Relaxed structures: Pnma PdSi(111) on R-3m YOF(0001)

2 cells of PdSi(111) on 7 of YOF(0001), with [1-10] along [10-10]; the film is strained by +0.4% and −2.9% in the plane and +1.2% along its normal. The learned potential PET-MAD placed the film on the substrate, for up to three pairs of terminations. DFT then relaxed up to 6 Å on each side of the interface, with the rest of the substrate held and the rest of the film rigid, and the same atoms of each slab alone.

The interface (42 F, 42 O, 40 Pd, 40 Si and 42 Y atoms), relaxed in r2SCAN+rVV10:
206
Lattice="0 6.5576 0 -13.2511 -3.2788 0 0 0 44.8" pbc="T T F"
F -11.356 -2.182 6.549
F -13.249 1.097 6.549
F -9.463 1.097 6.549
F -5.676 1.097 6.549
F -1.891 1.097 6.549
F -7.569 4.375 6.549
F -3.784 4.376 6.549
Y -9.465 -1.093 7.612
Y -5.679 -1.093 7.612
Y -11.358 2.186 7.612
Y -7.572 2.186 7.612
Y -3.786 2.186 7.612
Y 0 2.185 7.612
Y -1.893 5.464 7.612
O -13.25 -3.279 8.183
O -11.357 0 8.183
O -7.571 0 8.183
O -3.784 0 8.183
O -9.464 3.279 8.183
O -5.678 3.279 8.183
O -1.892 3.279 8.183
O -9.464 -1.092 9.868
O -5.678 -1.092 9.868
O -11.358 2.186 9.868
O -7.572 2.186 9.868
O -3.785 2.186 9.868
O 0.001 2.186 9.868
O -1.893 5.465 9.868
Y -11.359 0.001 10.43
Y -7.573 0.001 10.43
Y -3.787 0 10.43
Y -0.001 0 10.43
Y -9.466 3.279 10.43
Y -5.68 3.279 10.43
Y -1.894 3.279 10.43
F -11.358 -2.186 11.49
F -9.465 1.093 11.49
F -5.679 1.093 11.49
F -1.893 1.093 11.49
F -7.572 4.372 11.49
F -3.786 4.372 11.49
F 0 4.372 11.49
F -11.358 0 12.846
F -7.572 0 12.846
F -3.786 0 12.846
F 0 0 12.846
F -9.465 3.279 12.846
F -5.679 3.279 12.846
F -1.893 3.279 12.846
Y -11.358 -2.186 13.892
Y -9.465 1.093 13.892
Y -5.679 1.093 13.892
Y -1.893 1.093 13.892
Y -7.572 4.372 13.892
Y -3.786 4.372 13.892
Y 0 4.372 13.892
O -9.465 -1.093 14.448
O -5.679 -1.093 14.448
O -11.358 2.186 14.448
O -7.572 2.186 14.448
O -3.786 2.186 14.448
O 0 2.186 14.448
O -1.893 5.465 14.448
O -11.358 -2.186 16.165
O -9.465 1.093 16.165
O -5.679 1.093 16.165
O -1.893 1.093 16.165
O -7.572 4.372 16.165
O -3.786 4.372 16.165
O 0 4.372 16.165
Y -9.465 -1.093 16.721
Y -5.679 -1.093 16.721
Y -11.358 2.186 16.721
Y -7.572 2.186 16.721
Y -3.786 2.186 16.721
Y 0 2.186 16.721
Y -1.893 5.465 16.721
F -11.358 0 17.767
F -7.572 0 17.767
F -3.786 0 17.767
F 0 0 17.767
F -9.465 3.279 17.767
F -5.679 3.279 17.767
F -1.893 3.279 17.767
F -9.457 -1.088 19.124
F -5.674 -1.066 19.148
F -11.35 2.176 19.124
F -7.562 2.188 19.127
F -3.784 2.186 19.125
F -0.011 2.172 19.129
F -1.89 5.469 19.127
Y -11.34 -0.012 20.172
Y -7.562 0.022 20.186
Y -3.794 0.001 20.2
Y -9.474 3.271 20.162
Y -5.663 3.319 20.176
Y -1.88 3.271 20.163
Y -0.001 6.548 20.169
O -11.358 -2.194 20.717
O -13.235 1.079 20.722
O -9.446 1.087 20.743
O -7.583 4.377 20.721
O -3.754 4.372 20.726
O -1.921 1.078 20.756
O -5.666 1.157 20.761
O -11.331 -0.021 22.409
O -7.516 0.005 22.436
O -9.479 3.27 22.407
O -1.869 3.271 22.409
O 0 6.555 22.388
O -3.854 -0.05 22.484
O -5.656 3.396 22.455
Y -11.377 -2.196 22.987
Y -13.211 1.077 22.972
Y -9.462 1.093 23.015
Y -1.881 1.079 22.994
Y -5.682 1.196 22.991
Y -3.693 4.342 23.002
Y -7.634 4.37 22.95
F -11.385 2.164 23.939
F -3.781 2.169 23.942
F -9.43 -1.101 23.973
F -7.533 2.244 23.955
F -0.009 2.168 23.973
F -1.793 5.482 23.989
F -5.933 -1.05 24.413
Si -5.455 -1.04 26.149
Pd -9.656 3.729 26.125
Pd -3.141 5.357 26.2
Si -9.122 1.422 26.527
Si -2.505 3.091 26.573
Si -11.878 -2.682 26.812
Pd -4.22 1.346 26.907
Si -12.493 1.505 26.932
Si -5.857 3.191 26.931
Pd -10.831 -0.288 26.955
Pd -6.875 0.65 27.078
Pd -0.281 2.305 27.141
Si -8.477 -1.111 27.271
Si -1.915 0.533 27.301
Pd -7.962 3.026 28.169
Pd -1.341 4.701 28.199
Pd -10.617 2.12 28.51
Pd -3.972 3.724 28.496
Si -10.177 -0.242 29.207
Si -3.582 1.389 29.192
Pd -11.873 -1.969 29.418
Pd -5.248 -0.35 29.488
Si -7.053 1.258 29.541
Si -6.116 3.835 29.548
Si -12.754 2.191 29.598
Si -0.436 2.905 29.553
Pd -7.929 -1.123 29.764
Pd -1.317 0.521 29.804
Si -9.609 3.711 29.998
Si -2.998 5.339 29.991
Pd -9.151 1.29 30.809
Pd -2.53 2.923 30.815
Pd -11.828 0.421 31.06
Pd -5.209 2.073 31.056
Si -11.355 -2.008 31.834
Si -4.73 -0.368 31.834
Pd -13.065 2.841 32.074
Pd -6.44 4.481 32.074
Si -8.247 -0.455 32.233
Si -1.622 1.184 32.233
Si -7.299 2.042 32.264
Si -0.673 3.681 32.264
Pd -9.105 3.667 32.423
Pd -2.479 5.307 32.423
Si -10.815 1.953 32.662
Si -4.19 3.592 32.662
Pd -10.351 -0.455 33.412
Pd -3.725 1.184 33.412
Pd -13.011 -1.328 33.694
Pd -6.385 0.312 33.694
Si -12.536 2.813 34.469
Si -5.91 4.452 34.469
Pd -7.602 2.748 34.669
Pd -0.976 4.388 34.669
Si -9.402 -2.193 34.905
Si -2.776 -0.554 34.905
Si -8.491 0.349 34.907
Si -1.865 1.988 34.907
Pd -10.278 1.953 35.055
Pd -3.652 3.592 35.055
Si -11.99 0.231 35.285
Si -5.365 1.871 35.285
Pd -11.536 -2.153 35.952
Pd -4.911 -0.513 35.952
Pd -7.556 -1.404 36.27
Pd -0.93 0.235 36.27
Si -7.043 2.724 37.149
Si -0.417 4.364 37.149
Pd -8.671 0.984 37.319
Pd -2.045 2.623 37.319
Si -9.66 -1.483 37.537
Si -3.035 0.156 37.537
Pd -11.36 0.267 37.557
Pd -4.734 1.907 37.557
Si -10.281 2.727 37.655
Si -3.655 4.367 37.655
Si -13.06 -1.437 37.932
Si -6.435 0.202 37.932
Pd -12.507 2.817 38.322
Pd -5.882 4.457 38.322

The strained slab of Pnma PdSi(111) alone (40 Pd and 40 Si atoms), relaxed in r2SCAN+rVV10:
80
Lattice="0 6.5576 0 -13.2511 -3.2788 0 0 0 25.6" pbc="T T F"
Pd -9.624 3.763 6.684
Pd -2.999 5.402 6.684
Si -9.071 1.459 7.053
Si -2.445 3.098 7.053
Si -11.848 -2.632 7.333
Si -5.223 -0.993 7.333
Pd -10.778 -0.243 7.49
Pd -4.153 1.396 7.49
Si -12.448 1.544 7.468
Si -5.822 3.183 7.468
Pd -6.847 0.717 7.7
Pd -0.221 2.356 7.7
Si -8.455 -1.061 7.814
Si -1.83 0.578 7.814
Pd -7.923 3.106 8.731
Pd -1.298 4.745 8.73
Pd -10.576 2.168 9.053
Pd -3.951 3.808 9.052
Si -10.149 -0.189 9.755
Si -3.523 1.451 9.755
Pd -11.838 -1.921 9.971
Pd -5.213 -0.281 9.971
Si -7.029 1.321 10.105
Si -12.714 2.24 10.138
Si -0.404 2.96 10.105
Si -6.089 3.88 10.137
Pd -7.904 -1.07 10.339
Pd -1.279 0.57 10.339
Si -9.582 3.76 10.547
Si -2.957 5.4 10.547
Pd -9.123 1.345 11.364
Pd -2.497 2.984 11.364
Pd -11.798 0.475 11.613
Pd -5.173 2.114 11.613
Si -11.322 -1.951 12.386
Si -4.697 -0.312 12.386
Pd -13.032 2.897 12.625
Pd -6.407 4.537 12.625
Si -8.214 -0.399 12.784
Si -1.589 1.241 12.784
Si -7.266 2.098 12.815
Si -0.64 3.738 12.815
Pd -9.072 3.724 12.975
Pd -2.446 5.363 12.975
Si -10.782 2.009 13.213
Si -4.157 3.649 13.213
Pd -10.318 -0.399 13.963
Pd -3.692 1.24 13.963
Pd -12.978 -1.271 14.245
Pd -6.352 0.368 14.245
Si -12.502 2.869 15.021
Si -5.877 4.508 15.021
Pd -7.569 2.805 15.22
Pd -0.943 4.444 15.22
Si -9.369 -2.137 15.456
Si -2.743 -0.497 15.456
Si -8.457 0.405 15.458
Si -1.832 2.044 15.458
Pd -10.245 2.01 15.606
Pd -3.619 3.649 15.606
Si -11.957 0.288 15.836
Si -5.332 1.927 15.836
Pd -11.503 -2.096 16.503
Pd -4.878 -0.457 16.503
Pd -7.523 -1.348 16.821
Pd -0.897 0.291 16.821
Si -7.01 2.781 17.7
Si -0.384 4.42 17.7
Pd -8.637 1.04 17.87
Pd -2.012 2.68 17.87
Si -9.627 -1.427 18.088
Si -3.002 0.213 18.088
Pd -11.326 0.324 18.108
Pd -4.701 1.963 18.108
Si -10.248 2.784 18.206
Si -3.622 4.423 18.206
Si -13.027 -1.381 18.483
Si -6.402 0.259 18.483
Pd -12.474 2.874 18.873
Pd -5.849 4.513 18.873

The interface (42 F, 42 O, 40 Pd, 40 Si and 42 Y atoms), relaxed in r2SCAN+rVV10:
206
Lattice="0 6.5576 0 -13.2511 -3.2788 0 0 0 44.8" pbc="T T F"
F -11.356 -2.182 6.634
F -13.249 1.097 6.634
F -9.463 1.097 6.634
F -5.676 1.097 6.634
F -1.891 1.097 6.634
F -7.569 4.375 6.634
F -3.784 4.376 6.634
Y -9.465 -1.093 7.696
Y -5.679 -1.093 7.696
Y -11.358 2.186 7.696
Y -7.572 2.186 7.696
Y -3.786 2.186 7.696
Y 0 2.185 7.696
Y -1.893 5.464 7.696
O -13.25 -3.279 8.267
O -11.357 0 8.267
O -7.571 0 8.267
O -3.784 0 8.267
O -9.464 3.279 8.267
O -5.678 3.279 8.267
O -1.892 3.279 8.267
O -9.464 -1.092 9.952
O -5.678 -1.092 9.952
O -11.358 2.186 9.952
O -7.572 2.186 9.952
O -3.785 2.186 9.952
O 0.001 2.186 9.952
O -1.893 5.465 9.952
Y -11.359 0.001 10.515
Y -7.573 0.001 10.515
Y -3.787 0 10.515
Y -0.001 0 10.515
Y -9.466 3.279 10.515
Y -5.68 3.279 10.515
Y -1.894 3.279 10.515
F -11.358 -2.186 11.574
F -9.465 1.093 11.574
F -5.679 1.093 11.574
F -1.893 1.093 11.574
F -7.572 4.372 11.574
F -3.786 4.372 11.574
F 0 4.372 11.574
F -11.358 0 12.931
F -7.572 0 12.931
F -3.786 0 12.931
F 0 0 12.931
F -9.465 3.279 12.931
F -5.679 3.279 12.931
F -1.893 3.279 12.931
Y -11.358 -2.186 13.977
Y -9.465 1.093 13.977
Y -5.679 1.093 13.977
Y -1.893 1.093 13.977
Y -7.572 4.372 13.977
Y -3.786 4.372 13.977
Y 0 4.372 13.977
O -9.465 -1.093 14.532
O -5.679 -1.093 14.532
O -11.358 2.186 14.532
O -7.572 2.186 14.532
O -3.786 2.186 14.532
O 0 2.186 14.532
O -1.893 5.465 14.532
O -11.358 -2.186 16.249
O -9.465 1.093 16.249
O -5.679 1.093 16.249
O -1.893 1.093 16.249
O -7.572 4.372 16.249
O -3.786 4.372 16.249
O 0 4.372 16.249
Y -9.465 -1.093 16.805
Y -5.679 -1.093 16.805
Y -11.358 2.186 16.805
Y -7.572 2.186 16.805
Y -3.786 2.186 16.805
Y 0 2.186 16.805
Y -1.893 5.465 16.805
F -11.358 0 17.851
F -7.572 0 17.851
F -3.786 0 17.851
F 0 0 17.851
F -9.465 3.279 17.851
F -5.679 3.279 17.851
F -1.893 3.279 17.851
F -13.243 -1.097 19.212
F -9.463 -1.095 19.212
F -5.683 -1.098 19.211
F -11.354 2.186 19.218
F -7.577 2.19 19.215
F -3.782 2.186 19.214
F -1.89 5.459 19.208
Y -3.78 0.001 20.247
Y -11.361 0 20.263
Y -7.576 -0.004 20.253
Y -13.237 3.268 20.259
Y -9.459 3.275 20.273
Y -5.683 3.282 20.262
Y -1.892 3.272 20.256
O -11.345 -2.183 20.829
O -9.468 1.087 20.826
O -5.681 1.091 20.803
O -1.874 1.079 20.81
O -7.576 4.373 20.835
O -3.786 4.376 20.816
O -0.006 4.362 20.821
O -11.368 0.008 22.515
O -7.57 0.008 22.499
O -3.781 0.012 22.486
O -13.223 3.255 22.505
O -9.456 3.261 22.533
O -5.679 3.279 22.504
O -1.902 3.262 22.498
Y -5.685 1.084 23.046
Y -11.345 -2.17 23.076
Y -9.458 1.068 23.079
Y -1.871 1.067 23.055
Y -7.565 4.381 23.093
Y -3.786 4.393 23.058
Y -0.029 4.358 23.079
F -9.457 -1.078 24.075
F -5.657 -1.068 24.063
F -0.019 2.14 24.073
F -11.352 2.161 24.14
F -7.53 2.184 24.144
F -3.785 2.182 24.066
F -1.901 5.452 24.063
Pd -3.836 1.294 26.195
Pd -10.453 2.867 26.161
Pd -6.539 2.245 26.447
Pd -13.11 -2.635 26.505
Si -6.014 4.542 26.924
Si -12.623 -0.33 26.985
Si -9.516 -1.941 27.337
Si -2.019 0.371 27.311
Pd -7.735 -0.323 27.352
Si -8.657 1.984 27.359
Si -2.852 3.008 27.401
Pd -1.094 4.637 27.359
Pd -3.794 5.282 27.607
Pd -10.414 0.357 27.666
Si -5.461 0.497 27.707
Si -12.072 2.155 27.753
Pd -4.989 2.943 28.633
Pd -11.598 -1.958 28.689
Pd -7.659 3.79 28.849
Pd -1.022 2.175 28.881
Si -7.184 -0.373 29.651
Si -0.556 4.555 29.664
Pd -2.222 -0.262 29.842
Pd -8.843 1.382 29.866
Si -3.126 2.156 30.05
Si -4.065 4.71 30.013
Si -10.682 -0.201 30.054
Si -9.735 3.798 30.055
Pd -4.925 0.528 30.192
Pd -11.547 2.18 30.214
Si -6.605 2.262 30.449
Si -13.246 -2.656 30.459
Pd -6.181 4.678 31.241
Pd -12.806 -0.234 31.252
Pd -8.84 -0.988 31.53
Pd -2.215 3.93 31.53
Si -1.758 -0.206 32.29
Si -8.384 1.433 32.29
Pd -3.468 1.502 32.53
Pd -10.094 3.142 32.53
Si -10.952 -0.977 32.719
Si -5.276 -0.119 32.688
Si -11.901 1.52 32.688
Si -4.327 3.941 32.719
Pd -12.759 -2.603 32.879
Pd -6.133 2.316 32.879
Si -1.218 2.391 33.118
Si -7.844 4.03 33.118
Pd -7.37 -0.113 33.877
Pd -0.744 4.805 33.877
Pd -10.03 0.753 34.139
Pd -3.405 5.671 34.139
Si -2.952 1.519 34.952
Si -9.578 3.158 34.952
Pd -11.257 -1.699 35.081
Pd -4.632 3.219 35.081
Si -5.489 -0.883 35.398
Si -12.115 0.756 35.398
Si -6.401 1.595 35.405
Si -13.027 3.234 35.405
Pd -0.668 2.394 35.479
Pd -7.294 4.033 35.479
Si -9.027 -0.821 35.726
Si -2.402 4.098 35.726
Pd -1.941 -0.041 36.421
Pd -8.566 1.599 36.421
Pd -4.557 0.89 36.919
Pd -11.182 2.529 36.919
Si -10.694 -1.726 37.577
Si -4.068 3.192 37.577
Pd -12.315 0.06 37.739
Pd -5.69 4.978 37.739
Pd -8.38 -0.946 37.992
Si -6.742 0.922 38.044
Si -0.749 1.657 38.008
Si -7.374 3.296 38.008
Pd -1.754 3.973 37.992
Si -0.116 5.84 38.044
Si -10.082 0.733 38.267
Si -3.457 5.651 38.267

The strained slab of Pnma PdSi(111) alone (40 Pd and 40 Si atoms), relaxed in r2SCAN+rVV10:
80
Lattice="0 6.5576 0 -13.2511 -3.2788 0 0 0 25.6" pbc="T T F"
Pd -3.805 1.203 6.761
Pd -10.43 2.842 6.761
Pd -13.104 -2.712 7.061
Pd -6.478 2.206 7.061
Si -12.608 -0.41 7.462
Si -5.983 4.509 7.462
Si -9.487 -1.957 7.913
Pd -7.705 -0.353 7.925
Si -1.987 0.303 7.88
Si -8.613 1.943 7.88
Si -2.862 2.962 7.913
Pd -1.079 4.566 7.925
Pd -10.396 0.319 8.209
Pd -3.771 5.237 8.209
Si -5.437 0.442 8.29
Si -12.062 2.082 8.29
Pd -11.583 -1.999 9.238
Pd -4.957 2.919 9.238
Pd -1.016 2.123 9.422
Pd -7.641 3.762 9.422
Si -7.163 -0.419 10.22
Si -0.537 4.5 10.22
Pd -2.195 -0.302 10.414
Pd -8.821 1.338 10.414
Si -10.657 -0.248 10.599
Si -3.098 2.11 10.607
Si -9.724 3.749 10.607
Si -4.031 4.67 10.599
Pd -4.901 0.484 10.754
Pd -11.526 2.124 10.754
Si -13.217 -2.703 11.007
Si -6.592 2.215 11.007
Pd -12.778 -0.29 11.806
Pd -6.153 4.628 11.806
Pd -8.809 -1.046 12.087
Pd -2.184 3.872 12.087
Si -1.728 -0.265 12.847
Si -8.353 1.375 12.847
Pd -3.437 1.444 13.086
Pd -10.063 3.084 13.086
Si -5.245 -0.177 13.245
Si -11.871 1.462 13.245
Si -10.922 -1.035 13.276
Si -4.296 3.883 13.276
Pd -12.728 -2.661 13.436
Pd -6.103 2.258 13.436
Si -1.187 2.333 13.675
Si -7.813 3.972 13.675
Pd -7.339 -0.171 14.434
Pd -0.714 4.747 14.434
Pd -9.999 0.695 14.696
Pd -3.374 5.613 14.696
Si -2.922 1.461 15.509
Si -9.547 3.1 15.509
Pd -11.227 -1.757 15.638
Pd -4.601 3.161 15.638
Si -5.459 -0.941 15.954
Si -12.084 0.698 15.954
Si -6.371 1.537 15.962
Pd -0.638 2.336 16.036
Si -12.996 3.176 15.962
Pd -7.263 3.975 16.036
Si -8.997 -0.879 16.282
Si -2.371 4.04 16.282
Pd -1.91 -0.099 16.978
Pd -8.536 1.541 16.978
Pd -4.526 0.832 17.476
Pd -11.152 2.471 17.476
Si -10.663 -1.784 18.133
Si -4.037 3.134 18.133
Pd -12.285 0.002 18.295
Pd -5.659 4.92 18.295
Pd -8.349 -1.004 18.548
Pd -1.723 3.914 18.548
Si -6.711 0.864 18.6
Si -0.718 1.599 18.565
Si -7.344 3.238 18.565
Si -0.086 5.782 18.6
Si -10.052 0.675 18.824
Si -3.426 5.593 18.824

The interface (42 F, 42 O, 40 Pd, 40 Si and 42 Y atoms), relaxed in r2SCAN+rVV10:
206
Lattice="0 6.5576 0 -13.2511 -3.2788 0 0 0 44.8" pbc="T T F"
F -11.356 -2.182 6.507
F -13.249 1.097 6.507
F -9.463 1.097 6.507
F -5.676 1.097 6.507
F -1.891 1.097 6.507
F -7.569 4.375 6.507
F -3.784 4.376 6.507
Y -9.465 -1.093 7.57
Y -5.679 -1.093 7.57
Y -11.358 2.186 7.57
Y -7.572 2.186 7.57
Y -3.786 2.186 7.57
Y 0 2.185 7.57
Y -1.893 5.464 7.57
O -13.25 -3.279 8.141
O -11.357 0 8.141
O -7.571 0 8.141
O -3.784 0 8.141
O -9.464 3.279 8.141
O -5.678 3.279 8.141
O -1.892 3.279 8.141
O -9.464 -1.092 9.826
O -5.678 -1.092 9.826
O -11.358 2.186 9.826
O -7.572 2.186 9.826
O -3.785 2.186 9.826
O 0.001 2.186 9.826
O -1.893 5.465 9.826
Y -11.359 0.001 10.388
Y -7.573 0.001 10.388
Y -3.787 0 10.388
Y -0.001 0 10.388
Y -9.466 3.279 10.388
Y -5.68 3.279 10.388
Y -1.894 3.279 10.388
F -11.358 -2.186 11.448
F -9.465 1.093 11.448
F -5.679 1.093 11.448
F -1.893 1.093 11.448
F -7.572 4.372 11.448
F -3.786 4.372 11.448
F 0 4.372 11.448
F -11.358 0 12.804
F -7.572 0 12.804
F -3.786 0 12.804
F 0 0 12.804
F -9.465 3.279 12.804
F -5.679 3.279 12.804
F -1.893 3.279 12.804
Y -11.358 -2.186 13.851
Y -9.465 1.093 13.851
Y -5.679 1.093 13.851
Y -1.893 1.093 13.851
Y -7.572 4.372 13.851
Y -3.786 4.372 13.851
Y 0 4.372 13.851
O -9.465 -1.093 14.406
O -5.679 -1.093 14.406
O -11.358 2.186 14.406
O -7.572 2.186 14.406
O -3.786 2.186 14.406
O 0 2.186 14.406
O -1.893 5.465 14.406
O -11.358 -2.186 16.123
O -9.465 1.093 16.123
O -5.679 1.093 16.123
O -1.893 1.093 16.123
O -7.572 4.372 16.123
O -3.786 4.372 16.123
O 0 4.372 16.123
Y -9.465 -1.093 16.679
Y -5.679 -1.093 16.679
Y -11.358 2.186 16.679
Y -7.572 2.186 16.679
Y -3.786 2.186 16.679
Y 0 2.186 16.679
Y -1.893 5.465 16.679
F -11.358 0 17.725
F -7.572 0 17.725
F -3.786 0 17.725
F 0 0 17.725
F -9.465 3.279 17.725
F -5.679 3.279 17.725
F -1.893 3.279 17.725
F -13.229 -1.081 19.117
F -9.478 -1.093 19.081
F -5.674 -1.12 19.078
F -11.358 2.192 19.082
F -7.592 2.198 19.106
F -3.78 2.191 19.073
F -1.901 5.444 19.082
Y -13.237 -3.237 20.146
Y -7.597 0.025 20.125
Y -3.773 -0.03 20.089
Y -5.697 3.273 20.14
Y -1.893 3.264 20.148
Y -11.379 -0.01 20.151
Y -9.44 3.258 20.156
O -5.662 1.072 20.626
O -11.287 -2.225 20.733
O -9.529 1.068 20.707
O -1.903 1.076 20.661
O -3.797 4.316 20.721
O -7.583 4.433 20.699
O -0.005 4.447 20.701
O -3.763 -0.044 22.314
O -11.471 -0.066 22.412
O -7.587 0.116 22.388
O 0.001 0.17 22.443
O -5.793 3.225 22.392
O -1.827 3.221 22.387
O -9.324 3.187 22.461
Y -5.602 1.041 22.871
Y -7.545 4.497 22.948
Y -0.029 4.486 22.927
Y -11.247 -2.246 22.989
Y -9.582 1.023 22.989
Y -1.97 1.066 22.963
Y -3.79 4.329 22.957
F -9.458 -1.108 23.787
F -5.644 -1.112 23.827
F -11.408 2.181 23.835
F -3.835 2.18 23.792
F -1.91 5.422 23.816
F -0.043 2.792 24.568
F -6.835 1.586 24.76
Si -13.145 -0.791 26.287
Si -6.584 0.96 26.352
Si -9.863 1.083 26.388
Pd -8.258 -0.796 26.545
Si -3.267 2.726 26.503
Si -9.211 3.456 26.498
Si -2.669 5.148 26.541
Pd -1.662 0.864 26.565
Pd -10.951 -1.496 26.768
Pd -4.352 0.258 26.753
Si -12.61 3.282 26.751
Si -5.95 4.982 26.804
Pd -12.027 1.054 27.539
Pd -5.418 2.736 27.634
Pd -1.41 3.417 28.019
Pd -8.066 1.78 28.069
Si -7.632 -0.643 28.828
Si -0.996 1.002 28.844
Pd -9.323 4.219 29.03
Pd -2.696 5.862 29.016
Si -11.147 -0.692 29.112
Si -4.517 0.951 29.142
Si -10.231 1.788 29.108
Si -3.561 3.442 29.146
Pd -12.006 3.444 29.304
Pd -5.38 5.087 29.339
Si -0.387 4.964 29.543
Si -7.029 3.336 29.56
Pd -13.241 -0.709 30.389
Pd -6.626 0.928 30.396
Pd -9.293 0.041 30.645
Pd -2.656 1.672 30.668
Si -8.822 4.164 31.414
Si -2.196 5.803 31.414
Pd -10.532 2.455 31.654
Pd -3.906 4.095 31.654
Si -12.339 -2.481 31.812
Si -5.714 -0.841 31.812
Si -11.39 0.017 31.843
Si -4.765 1.656 31.843
Pd -13.197 1.642 32.003
Pd -6.571 3.281 32.003
Si -8.282 1.567 32.242
Si -1.656 3.206 32.242
Pd -7.827 -0.852 33
Pd -1.202 0.788 33
Pd -10.476 -1.725 33.297
Pd -3.85 -0.086 33.297
Si -10.015 2.422 34.057
Si -3.39 4.062 34.057
Pd -11.712 0.71 34.301
Pd -5.087 2.349 34.301
Si -12.602 -1.685 34.449
Si -5.977 -0.046 34.449
Si -6.894 3.977 34.483
Si -0.268 5.617 34.483
Pd -7.773 1.567 34.623
Pd -1.147 3.206 34.623
Si -9.463 -0.171 34.859
Si -2.837 1.468 34.859
Pd -8.988 3.985 35.626
Pd -2.363 5.625 35.626
Pd -11.638 3.153 35.803
Pd -5.013 4.793 35.803
Pd -12.841 -1.071 36.829
Pd -6.215 0.568 36.829
Si -11.18 0.683 36.772
Si -4.555 2.323 36.772
Si -7.12 -1.726 37.103
Si -0.494 -0.087 37.103
Si -7.993 2.196 37.138
Si -1.368 3.835 37.138
Pd -8.902 -0.126 37.157
Pd -2.276 1.513 37.157
Si -10.636 -1.844 37.545
Si -4.011 -0.204 37.545
Pd -10.112 2.44 38.009
Pd -3.487 4.079 38.009
Pd -12.817 1.454 38.309
Pd -6.191 3.093 38.309

The strained slab of Pnma PdSi(111) alone (40 Pd and 40 Si atoms), relaxed in r2SCAN+rVV10:
80
Lattice="0 6.5576 0 -13.2511 -3.2788 0 0 0 25.6" pbc="T T F"
Si -13.195 -0.734 6.744
Si -6.569 0.906 6.744
Si -9.911 1.118 6.975
Si -3.285 2.757 6.975
Si -9.274 3.512 7.02
Si -2.648 5.151 7.02
Pd -8.293 -0.757 7.058
Pd -1.668 0.882 7.058
Pd -10.968 -1.399 7.305
Pd -4.343 0.24 7.305
Si -12.604 3.342 7.361
Si -5.979 4.981 7.361
Pd -12.074 1.083 8.138
Pd -5.448 2.722 8.138
Pd -8.07 1.77 8.59
Pd -1.444 3.41 8.59
Si -7.626 -0.622 9.313
Si -1.001 1.018 9.313
Si -11.163 -0.705 9.631
Si -4.538 0.935 9.631
Si -10.231 1.799 9.644
Si -3.606 3.439 9.644
Pd -9.336 4.214 9.567
Pd -2.711 5.854 9.567
Pd -12.014 3.434 9.906
Pd -5.388 5.074 9.906
Si -7.049 3.342 10.069
Si -0.424 4.981 10.069
Pd -13.245 -0.704 10.916
Pd -6.619 0.935 10.916
Pd -9.293 0.056 11.154
Pd -2.667 1.695 11.154
Si -8.813 4.184 11.933
Si -2.188 5.823 11.933
Pd -10.523 2.475 12.173
Pd -3.898 4.114 12.173
Si -12.331 -2.461 12.332
Si -5.705 -0.822 12.332
Si -11.382 0.036 12.363
Si -4.756 1.676 12.363
Pd -13.189 1.662 12.522
Pd -6.563 3.301 12.522
Si -8.273 1.587 12.761
Si -1.648 3.226 12.761
Pd -7.819 -0.832 13.52
Pd -1.193 0.808 13.52
Pd -10.467 -1.706 13.816
Pd -3.842 -0.066 13.816
Si -10.007 2.442 14.577
Si -3.381 4.081 14.577
Pd -11.704 0.729 14.821
Pd -5.078 2.369 14.821
Si -12.594 -1.665 14.969
Si -5.969 -0.026 14.969
Si -6.885 3.997 15.003
Si -0.26 5.636 15.003
Pd -7.764 1.586 15.142
Pd -1.139 3.226 15.142
Si -9.454 -0.151 15.379
Si -2.829 1.488 15.379
Pd -8.98 4.005 16.145
Pd -2.354 5.644 16.145
Pd -11.63 3.173 16.323
Pd -5.004 4.812 16.323
Pd -12.833 -1.051 17.349
Pd -6.207 0.588 17.349
Si -11.172 0.703 17.292
Si -4.546 2.342 17.292
Si -7.112 -1.707 17.623
Si -0.486 -0.067 17.623
Pd -8.893 -0.106 17.677
Pd -2.268 1.533 17.677
Si -7.985 2.215 17.658
Si -1.359 3.855 17.658
Si -10.628 -1.824 18.065
Si -4.002 -0.185 18.065
Pd -10.104 2.459 18.529
Pd -3.478 4.099 18.529
Pd -12.809 1.474 18.828
Pd -6.183 3.113 18.828
